Relaxed point defects in CdBAlSe4 (I-4)

Each is one defect in a periodic cell, named by the atoms that it adds and removes. Nearby atoms may have rearranged, and its site needn't be the most stable one. Unless it was free, the lattice is the bulk crystal's, which may come from another functional.

One Cd vacancy (Al9B9Cd8Se36, net moment 2 μB), relaxed in r2SCAN+rVV10:
62
Lattice="0 0 -9.9837 8.371 -8.371 -4.9918 -16.742 0 9.9837" pbc="T T T"
Se 7.165 -7.297 -11.292
B 2.825 -8.353 -9.97
Cd -0.008 -5.571 -9.961
B 2.755 -2.768 -9.948
Se -1.601 -1.499 -8.905
Se -1.716 -7.177 -8.688
Se 3.923 -7.144 -8.676
Se 1.696 -4.002 -8.65
Al -0.032 -2.727 -7.543
Al 5.644 -8.339 -7.432
Se -4.369 -6.675 -6.325
Se 1.194 -6.655 -6.287
Se 4.414 -4.53 -6.291
Se -1.227 -4.448 -6.299
Se -4.341 -1.087 -6.273
Cd 2.795 -2.801 -5.051
Cd 2.8 -8.363 -5.014
B -5.603 -5.616 -5.027
B -0.018 -5.546 -5.005
Cd -8.363 -2.8 -4.969
B 0 0 -4.992
Cd -2.801 -2.795 -4.932
Se -6.77 -6.872 -3.913
Se -1.103 -6.779 -3.724
Se 4.466 -6.785 -3.672
Se -10.067 -4.369 -3.659
Se -4.53 -4.414 -3.693
Se 1.087 -4.341 -3.71
Se -6.655 -1.194 -3.696
Se -1.074 -1.206 -3.683
Al -8.339 -5.644 -2.552
Al -2.812 -5.603 -2.5
Al 2.768 -5.559 -2.492
Al -8.371 0 -2.496
Se -4.03 -7.284 -1.281
Se 1.592 -7.268 -1.268
Se -7.144 -3.923 -1.307
Se -1.586 -3.905 -1.319
Se -12.785 -3.841 -1.299
Se -9.565 -1.716 -1.296
Se -4.002 -1.696 -1.333
Se 1.499 -1.601 -1.079
Cd -11.166 -5.57 -0.06
B -8.353 -2.825 -0.013
B -2.768 -2.755 -0.035
Cd -11.171 -0.008 -0.023
Cd -5.57 -5.576 0.06
Se -7.297 -7.165 1.309
Se -9.458 -4.03 1.281
Se -3.841 -3.957 1.299
Se -12.837 -1.586 1.319
Se -7.268 -1.592 1.268
Al -11.139 -2.812 2.5
Al -5.559 -2.768 2.492
Se -6.785 -4.466 3.672
Se -15.536 -1.074 3.683
Se -9.963 -1.103 3.724
Se -9.87 -6.77 3.913
B -11.126 -5.603 5.027
B -11.196 -0.018 5.005
Se -12.294 -1.227 6.299
Al -14.015 -0.032 7.543
